Relaxed structures: R3m InSe(0001) on P4mm PbTiO3(100)

6 cells of InSe(0001) on 5 of PbTiO3(100), with [1-210] along [010]; the film is strained by −1.1% and −3.1% in the plane and +1.6% along its normal. The learned potential PET-MAD placed the film on the substrate, for up to three pairs of terminations. DFT then relaxed up to 6 Å on each side of the interface, with the rest of the substrate held and the rest of the film rigid, and the same atoms of each slab alone.

The interface (36 In, 75 O, 25 Pb, 36 Se and 25 Ti atoms), relaxed in r2SCAN+rVV10:
197
Lattice="3.8953 0 0 0 20.6647 0 0 0 57.6" pbc="T T F"
O 0.003 2.51 7.131
O 0.003 6.643 7.131
O 0.003 10.776 7.131
O 0.003 14.909 7.131
O 0.003 19.042 7.131
O 1.948 0.468 7.242
O 1.948 4.601 7.242
O 1.948 8.734 7.242
O 1.948 12.867 7.242
O 1.948 16.999 7.242
Ti 1.946 2.236 7.32
Ti 1.946 6.369 7.32
Ti 1.946 10.502 7.32
Ti 1.946 14.635 7.32
Ti 1.946 18.768 7.32
Pb 0 0.076 8.985
Pb 0 4.209 8.985
Pb 0 8.342 8.985
Pb 0 12.475 8.985
Pb 0 16.608 8.985
O 1.948 2.512 9.13
O 1.948 6.645 9.13
O 1.948 10.778 9.13
O 1.948 14.911 9.13
O 1.948 19.044 9.13
O 1.946 0.462 11.095
Ti 1.941 2.227 11.115
O 0.001 2.549 11.092
O 1.946 4.594 11.095
Ti 1.941 6.36 11.115
O 0.001 6.682 11.092
O 1.946 8.727 11.095
Ti 1.941 10.492 11.115
O 0.001 10.815 11.092
O 1.946 12.86 11.095
Ti 1.941 14.626 11.115
O 0.001 14.948 11.092
O 1.946 16.993 11.095
Ti 1.941 18.758 11.115
O 0.001 19.081 11.092
Pb 0 0.016 13.029
O 1.948 2.542 13.029
Pb 0 4.149 13.029
O 1.948 6.676 13.029
Pb 0 8.282 13.029
O 1.948 10.808 13.029
Pb 0 12.415 13.029
O 1.948 14.941 13.029
Pb 0 16.548 13.029
O 1.948 19.074 13.029
O 1.948 0.443 14.976
Ti 1.948 2.231 14.976
O 0 2.542 14.976
O 1.948 4.576 14.976
Ti 1.948 6.364 14.976
O 0 6.676 14.976
O 1.948 8.709 14.976
Ti 1.948 10.496 14.976
O 0 10.808 14.976
O 1.948 12.842 14.976
Ti 1.948 14.629 14.976
O 0 14.941 14.976
O 1.948 16.975 14.976
Ti 1.948 18.762 14.976
O 0 19.074 14.976
Pb 0 0.016 16.924
O 1.948 2.542 16.924
Pb 0 4.149 16.924
O 1.948 6.676 16.924
Pb 0 8.282 16.924
O 1.948 10.808 16.924
Pb 0 12.415 16.924
O 1.948 14.941 16.924
Pb 0 16.548 16.924
O 1.948 19.074 16.924
O 1.948 0.443 18.872
Ti 1.948 2.231 18.872
O 0 2.542 18.872
O 1.948 4.576 18.872
Ti 1.948 6.364 18.872
O 0 6.676 18.872
O 1.948 8.709 18.872
Ti 1.948 10.496 18.872
O 0 10.808 18.872
O 1.948 12.842 18.872
Ti 1.948 14.629 18.872
O 0 14.941 18.872
O 1.948 16.975 18.872
Ti 1.948 18.762 18.872
O 0 19.074 18.872
O 1.948 2.553 20.811
Pb 0.003 4.125 20.791
O 1.946 6.671 20.803
Pb 3.895 8.245 20.784
O 1.948 10.835 20.802
Pb 3.893 12.401 20.78
O 1.949 14.941 20.809
Pb 0.001 16.517 20.789
O 1.948 19.089 20.799
Pb 0.001 20.661 20.781
O 1.95 0.43 22.798
Ti 1.952 2.214 22.817
O 0.002 2.566 22.784
O 1.944 4.552 22.828
Ti 1.947 6.337 22.815
O 3.893 6.685 22.752
O 1.945 8.701 22.764
Ti 1.944 10.484 22.792
O 3.894 10.841 22.766
O 1.953 12.832 22.824
Ti 1.95 14.617 22.821
O 0.003 14.968 22.78
O 1.949 16.956 22.785
Ti 1.949 18.738 22.791
O 0.001 19.096 22.752
Pb 3.892 8.145 24.59
Pb 3.884 12.223 24.644
Pb 0.004 16.382 24.647
O 1.947 19.093 24.637
Pb 0 20.492 24.622
O 1.952 2.549 24.675
Pb 0.013 3.948 24.665
O 1.944 6.732 24.652
O 1.946 10.812 24.65
O 1.952 14.987 24.67
Se 0.063 1.523 27.918
Se 2.008 4.954 27.907
Se 2.009 11.85 27.925
Se 0.063 15.289 27.944
Se 2.011 18.732 27.904
Se 0.065 8.399 27.991
In 2.011 0.347 29.232
In 0.061 3.796 29.244
In 0.063 17.586 29.245
In 2.012 7.201 29.266
In 0.061 10.703 29.261
In 2.011 14.123 29.25
In 2.011 0.351 32.021
In 0.063 3.794 32.028
In 2.011 7.234 32.038
In 0.063 10.686 32.037
In 2.011 14.13 32.03
In 0.063 17.574 32.027
Se 0.063 1.516 33.343
Se 2.011 4.961 33.343
Se 0.063 8.405 33.343
Se 2.011 11.849 33.343
Se 0.063 15.293 33.343
Se 2.011 18.737 33.343
Se 2.01 2.665 36.492
Se 0.062 6.109 36.492
Se 2.01 9.553 36.492
Se 0.062 12.997 36.492
Se 2.01 16.441 36.492
Se 0.062 19.885 36.492
In 0.062 1.5 37.809
In 2.01 4.944 37.809
In 0.062 8.389 37.809
In 2.01 11.833 37.809
In 0.062 15.277 37.809
In 2.01 18.721 37.809
In 0.063 1.502 40.592
In 2.011 4.947 40.592
In 0.063 8.391 40.592
In 2.011 11.835 40.592
In 0.063 15.279 40.592
In 2.011 18.723 40.592
Se 2.011 2.665 41.908
Se 0.063 6.109 41.908
Se 2.011 9.553 41.908
Se 0.063 12.997 41.908
Se 2.011 16.441 41.908
Se 0.063 19.885 41.908
Se 2.01 0.368 45.058
Se 0.062 3.813 45.058
Se 2.01 7.257 45.058
Se 0.062 10.701 45.058
Se 2.01 14.145 45.058
Se 0.062 17.589 45.058
In 2.01 2.648 46.374
In 0.062 6.092 46.374
In 2.01 9.537 46.374
In 0.062 12.981 46.374
In 2.01 16.425 46.374
In 0.062 19.869 46.374
In 2.017 2.653 49.157
In 0.069 6.097 49.157
In 2.017 9.541 49.157
In 0.069 12.985 49.157
In 2.017 16.429 49.157
In 0.069 19.873 49.157
Se 2.016 0.371 50.476
Se 0.069 3.816 50.476
Se 2.016 7.26 50.476
Se 0.069 10.704 50.476
Se 2.016 14.148 50.476
Se 0.069 17.592 50.476

The strained slab of R3m InSe(0001) alone (36 In and 36 Se atoms), relaxed in r2SCAN+rVV10:
72
Lattice="3.8953 0 0 0 20.6647 0 0 0 35.84" pbc="T T F"
Se 0.069 1.522 6.646
Se 2.018 4.966 6.646
Se 0.07 8.411 6.647
Se 2.018 11.858 6.647
Se 0.07 15.3 6.645
Se 2.017 18.744 6.646
In 2.017 0.357 7.963
In 0.07 3.8 7.964
In 2.017 7.245 7.964
In 0.07 10.69 7.964
In 2.017 14.136 7.963
In 0.068 17.577 7.964
In 2.013 0.35 10.748
In 0.065 3.795 10.748
In 2.013 7.238 10.748
In 0.065 10.683 10.749
In 2.012 14.127 10.748
In 0.064 17.571 10.748
Se 0.064 1.518 12.062
Se 2.012 4.962 12.062
Se 0.064 8.406 12.062
Se 2.012 11.85 12.062
Se 0.064 15.294 12.062
Se 2.012 18.738 12.062
Se 2.011 2.666 15.212
Se 0.064 6.11 15.212
Se 2.011 9.554 15.212
Se 0.064 12.998 15.212
Se 2.011 16.442 15.212
Se 0.064 19.886 15.212
In 0.063 1.501 16.528
In 2.011 4.946 16.528
In 0.063 8.39 16.528
In 2.011 11.834 16.528
In 0.063 15.278 16.528
In 2.011 18.722 16.528
In 0.065 1.504 19.312
In 2.012 4.948 19.312
In 0.065 8.392 19.312
In 2.012 11.836 19.312
In 0.065 15.28 19.312
In 2.012 18.724 19.312
Se 2.012 2.666 20.628
Se 0.064 6.11 20.628
Se 2.012 9.554 20.628
Se 0.064 12.998 20.628
Se 2.012 16.442 20.628
Se 0.064 19.886 20.628
Se 2.011 0.369 23.777
Se 0.064 3.814 23.777
Se 2.011 7.258 23.777
Se 0.064 10.702 23.777
Se 2.011 14.146 23.777
Se 0.064 17.59 23.777
In 2.011 2.649 25.094
In 0.063 6.093 25.094
In 2.011 9.538 25.094
In 0.063 12.982 25.094
In 2.011 16.426 25.094
In 0.063 19.87 25.094
In 2.018 2.654 27.877
In 0.07 6.098 27.877
In 2.018 9.542 27.877
In 0.07 12.986 27.877
In 2.018 16.43 27.877
In 0.07 19.875 27.877
Se 2.018 0.373 29.195
Se 0.07 3.817 29.195
Se 2.018 7.261 29.195
Se 0.07 10.705 29.195
Se 2.018 14.149 29.195
Se 0.07 17.593 29.195

The interface (36 In, 75 O, 25 Pb, 36 Se and 25 Ti atoms), relaxed in r2SCAN+rVV10:
197
Lattice="3.8953 0 0 0 20.6647 0 0 0 56" pbc="T T F"
O 1.945 2.581 6.52
Pb 0.01 3.959 6.532
O 1.945 6.714 6.52
Pb 0.01 8.092 6.532
O 1.945 10.847 6.52
Pb 0.01 12.225 6.532
O 1.945 14.98 6.52
Pb 0.01 16.358 6.532
O 1.945 19.113 6.52
Pb 0.01 20.491 6.532
O 1.941 0.439 8.381
Ti 1.952 2.214 8.368
O 3.893 2.579 8.4
O 1.941 4.572 8.381
Ti 1.952 6.347 8.368
O 3.893 6.712 8.4
O 1.941 8.704 8.381
Ti 1.952 10.479 8.368
O 3.893 10.844 8.4
O 1.941 12.838 8.381
Ti 1.952 14.613 8.368
O 3.893 14.977 8.4
O 1.941 16.97 8.381
Ti 1.952 18.745 8.368
O 3.893 19.11 8.4
O 1.944 2.558 10.372
Pb 0.008 4.118 10.396
O 1.944 6.691 10.372
Pb 0.008 8.251 10.396
O 1.944 10.824 10.372
Pb 0.008 12.384 10.396
O 1.944 14.957 10.372
Pb 0.008 16.517 10.396
O 1.944 19.09 10.372
Pb 0.008 20.65 10.396
O 1.948 0.443 12.306
Ti 1.948 2.231 12.306
O 0 2.542 12.306
O 1.948 4.576 12.306
Ti 1.948 6.364 12.306
O 0 6.676 12.306
O 1.948 8.709 12.306
Ti 1.948 10.496 12.306
O 0 10.808 12.306
O 1.948 12.842 12.306
Ti 1.948 14.629 12.306
O 0 14.941 12.306
O 1.948 16.975 12.306
Ti 1.948 18.762 12.306
O 0 19.074 12.306
Pb 0 0.016 14.254
O 1.948 2.542 14.254
Pb 0 4.149 14.254
O 1.948 6.676 14.254
Pb 0 8.282 14.254
O 1.948 10.808 14.254
Pb 0 12.415 14.254
O 1.948 14.941 14.254
Pb 0 16.548 14.254
O 1.948 19.074 14.254
O 1.948 0.443 16.201
Ti 1.948 2.231 16.201
O 0 2.542 16.201
O 1.948 4.576 16.201
Ti 1.948 6.364 16.201
O 0 6.676 16.201
O 1.948 8.709 16.201
Ti 1.948 10.496 16.201
O 0 10.808 16.201
O 1.948 12.842 16.201
Ti 1.948 14.629 16.201
O 0 14.941 16.201
O 1.948 16.975 16.201
Ti 1.948 18.762 16.201
O 0 19.074 16.201
Pb 0 0.016 18.149
O 1.948 2.542 18.149
Pb 0 4.149 18.149
O 1.948 6.676 18.149
Pb 0 8.282 18.149
O 1.948 10.808 18.149
Pb 0 12.415 18.149
O 1.948 14.941 18.149
Pb 0 16.548 18.149
O 1.948 19.074 18.149
Ti 1.947 6.309 20.042
Ti 1.948 18.762 20.046
O 1.948 0.479 20.097
Ti 1.947 2.263 20.089
O 0 2.525 20.098
O 1.948 4.554 20.08
O 0.001 6.678 20.069
O 1.948 8.761 20.099
Ti 1.947 10.546 20.08
O 0 10.806 20.115
O 1.948 12.827 20.09
Ti 1.947 14.595 20.068
O 0 14.925 20.07
O 1.948 17.003 20.094
O 0 19.099 20.096
O 1.951 6.691 21.973
Pb 3.892 8.359 21.974
O 1.948 14.893 22.042
O 1.948 19.133 22.012
Pb 3.893 0.118 22.055
O 1.949 2.449 22.12
O 1.949 10.743 22.121
Pb 3.894 16.653 22.182
Pb 0.001 12.459 22.347
Pb 3.891 4.223 22.385
Ti 1.935 6.478 23.788
O 1.949 17.035 23.812
Ti 1.941 18.823 23.81
Ti 1.947 2.161 23.944
O 1.95 4.688 23.935
O 0.005 6.666 23.861
Ti 1.95 10.393 23.934
Ti 1.948 14.704 23.853
O 1.949 0.413 24.046
O 1.952 8.642 23.978
O 1.948 12.935 23.987
O 0.001 14.989 24.035
O 0.003 19.024 23.968
O 0.001 2.507 24.108
O 0.002 10.748 24.11
Se 1.948 3.009 26.939
Se 0.001 13.385 26.937
Se 0 20.246 26.937
Se 0 6.485 26.964
Se 1.948 9.987 26.967
Se 1.948 16.812 26.966
In 0 8.78 28.245
In 0.001 1.836 28.255
In 1.948 5.296 28.265
In 1.948 12.272 28.28
In 0.001 15.65 28.272
In 1.948 19.102 28.277
In 0.001 1.875 31.04
In 0.001 8.773 31.04
In 0.001 15.655 31.046
In 1.948 5.312 31.051
In 1.948 12.216 31.051
In 1.948 19.095 31.05
Se 1.948 3.043 32.36
Se 0.001 6.487 32.36
Se 1.948 9.931 32.36
Se 0.001 13.375 32.36
Se 1.948 16.819 32.36
Se 0.001 20.263 32.36
Se 1.948 0.747 35.51
Se 0 4.191 35.51
Se 1.948 7.635 35.51
Se 0 11.079 35.51
Se 1.948 14.523 35.51
Se 0 17.967 35.51
In 1.947 3.027 36.826
In 3.895 6.471 36.826
In 1.947 9.915 36.826
In 3.895 13.359 36.826
In 1.947 16.803 36.826
In 3.895 20.247 36.826
In 1.948 3.029 39.61
In 0.001 6.473 39.61
In 1.948 9.917 39.61
In 0.001 13.361 39.61
In 1.948 16.805 39.61
In 0.001 20.249 39.61
Se 1.948 0.747 40.926
Se 0.001 4.191 40.926
Se 1.948 7.635 40.926
Se 0.001 11.079 40.926
Se 1.948 14.523 40.926
Se 0.001 17.967 40.926
Se 0 1.895 44.075
Se 1.948 5.339 44.075
Se 0 8.783 44.075
Se 1.948 12.227 44.075
Se 0 15.671 44.075
Se 1.948 19.115 44.075
In 1.947 0.73 45.392
In 3.895 4.175 45.392
In 1.947 7.619 45.392
In 3.895 11.063 45.392
In 1.947 14.507 45.392
In 3.895 17.951 45.392
In 1.954 0.735 48.175
In 0.007 4.179 48.175
In 1.954 7.623 48.175
In 0.007 11.067 48.175
In 1.954 14.511 48.175
In 0.007 17.956 48.175
Se 0.006 1.898 49.493
Se 1.954 5.342 49.493
Se 0.006 8.786 49.493
Se 1.954 12.23 49.493
Se 0.006 15.674 49.493
Se 1.954 19.118 49.493
